Relaxed structures from a DFT study of H2O adsorbed on a free monolayer of MoSe2

They can include metastable forms and reference structures, such as a clean host or a free molecule. Learned potentials proposed many of the starting structures, and made any amorphous part.

A slab (H2Mo16OSe32), relaxed in r2SCAN+rVV10 with the first atom held:
51
Lattice="13.2216 0 0 -6.6108 11.4502 0 0 0 20" pbc="T T F"
Se 1.653 0.954 5
Se 4.958 0.953 5.001
Se 8.263 0.953 5.001
Se 11.57 0.954 5.004
Se 0.001 3.816 5.003
Se 3.305 3.817 5.001
Se 6.611 3.816 5.001
Se 9.917 3.817 5
Se -1.652 6.679 5.003
Se 1.653 6.679 5.003
Se 4.957 6.679 5.001
Se 8.265 6.679 5
Se -3.306 9.543 5.003
Se 0 9.541 5.003
Se 3.306 9.542 5.003
Se 6.612 9.543 5.004
Mo 0.004 1.908 6.66
Mo 3.305 1.908 6.656
Mo 6.61 1.908 6.657
Mo 9.914 1.91 6.656
Mo -1.652 4.77 6.659
Mo 1.653 4.771 6.659
Mo 4.958 4.77 6.657
Mo 8.264 4.771 6.657
Mo -3.306 7.634 6.659
Mo 0.001 7.633 6.659
Mo 3.306 7.633 6.659
Mo 6.611 7.63 6.656
Mo -4.956 10.499 6.66
Mo -1.652 10.496 6.659
Mo 1.653 10.496 6.659
Mo 4.957 10.495 6.66
Se 1.658 0.957 8.318
Se 4.957 0.955 8.314
Se 8.262 0.955 8.314
Se 11.566 0.957 8.31
Se 0.001 3.817 8.316
Se 3.306 3.815 8.314
Se 6.61 3.816 8.313
Se 9.915 3.817 8.314
Se -1.653 6.679 8.315
Se 1.653 6.679 8.316
Se 4.958 6.677 8.314
Se 8.264 6.678 8.314
Se -3.305 9.543 8.316
Se 0 9.542 8.316
Se 3.305 9.541 8.316
Se 6.612 9.537 8.311
H 12.4 0.405 11.019
H 6.535 10.536 11.039
O 0.002 0.005 11.313

A slab (H2Mo16OSe32), relaxed in r2SCAN+rVV10 with the first atom held:
51
Lattice="13.2216 0 0 -6.6108 11.4502 0 0 0 20" pbc="T T F"
Se 1.653 0.954 5
Se 4.96 0.954 4.996
Se 8.264 0.954 4.995
Se 11.57 0.955 4.994
Se 0 3.816 4.995
Se 3.307 3.817 4.995
Se 6.612 3.816 4.996
Se 9.917 3.817 4.996
Se -1.652 6.679 4.996
Se 1.653 6.679 4.995
Se 4.96 6.679 4.996
Se 8.265 6.679 4.996
Se -3.305 9.541 4.997
Se 0 9.542 4.996
Se 3.306 9.542 4.995
Se 6.612 9.541 4.996
Mo -0.003 1.91 6.655
Mo 3.309 1.91 6.652
Mo 6.612 1.908 6.652
Mo 9.918 1.907 6.651
Mo -1.651 4.77 6.652
Mo 1.653 4.77 6.65
Mo 4.959 4.771 6.652
Mo 8.265 4.77 6.652
Mo -3.304 7.633 6.653
Mo 0.001 7.633 6.652
Mo 3.306 7.633 6.651
Mo 6.612 7.633 6.653
Mo -4.957 10.493 6.654
Mo -1.652 10.496 6.653
Mo 1.653 10.496 6.652
Mo 4.959 10.497 6.651
Se 1.655 0.955 8.304
Se 4.961 0.954 8.309
Se 8.266 0.954 8.309
Se 11.567 0.954 8.311
Se 0 3.819 8.31
Se 3.305 3.818 8.309
Se 6.612 3.816 8.309
Se 9.918 3.816 8.309
Se -1.651 6.678 8.309
Se 1.653 6.678 8.308
Se 4.959 6.679 8.308
Se 8.265 6.678 8.309
Se -3.303 9.54 8.309
Se 0.001 9.541 8.308
Se 3.306 9.542 8.307
Se 6.61 9.542 8.309
H 0.751 1.65 10.818
O -0.006 2.047 11.261
H -0.303 1.37 11.875

A slab (H2Mo16OSe32), relaxed in r2SCAN+rVV10 with the first atom held:
51
Lattice="13.2216 0 0 -6.6108 11.4502 0 0 0 20" pbc="T T F"
Se 1.653 0.954 5
Se 4.96 0.954 4.997
Se 8.265 0.954 4.997
Se 11.571 0.954 4.996
Se 0.001 3.816 5
Se 3.308 3.817 4.997
Se 6.613 3.817 4.998
Se 9.918 3.817 4.998
Se -1.652 6.679 4.998
Se 1.654 6.679 4.997
Se 4.96 6.679 4.998
Se 8.265 6.679 4.998
Se -3.304 9.541 4.997
Se 0.001 9.541 4.997
Se 3.307 9.542 4.997
Se 6.613 9.541 4.997
Mo -0.002 1.906 6.657
Mo 3.309 1.909 6.653
Mo 6.613 1.908 6.654
Mo 9.919 1.907 6.653
Mo -1.653 4.772 6.655
Mo 1.656 4.772 6.654
Mo 4.96 4.771 6.654
Mo 8.265 4.771 6.654
Mo -3.304 7.633 6.654
Mo 0.001 7.633 6.654
Mo 3.307 7.634 6.654
Mo 6.612 7.633 6.654
Mo -4.956 10.493 6.654
Mo -1.651 10.496 6.654
Mo 1.654 10.496 6.653
Mo 4.96 10.498 6.653
Se 1.656 0.952 8.306
Se 4.961 0.954 8.31
Se 8.266 0.954 8.31
Se 11.568 0.952 8.314
Se 0.001 3.818 8.308
Se 3.308 3.817 8.311
Se 6.613 3.816 8.311
Se 9.917 3.815 8.311
Se -1.651 6.68 8.311
Se 1.655 6.68 8.31
Se 4.96 6.68 8.311
Se 8.265 6.679 8.311
Se -3.303 9.541 8.311
Se 0.002 9.542 8.31
Se 3.308 9.543 8.31
Se 6.611 9.542 8.311
H 0.791 1.485 10.988
H 0.029 2.792 11.087
O -0.022 1.864 11.336
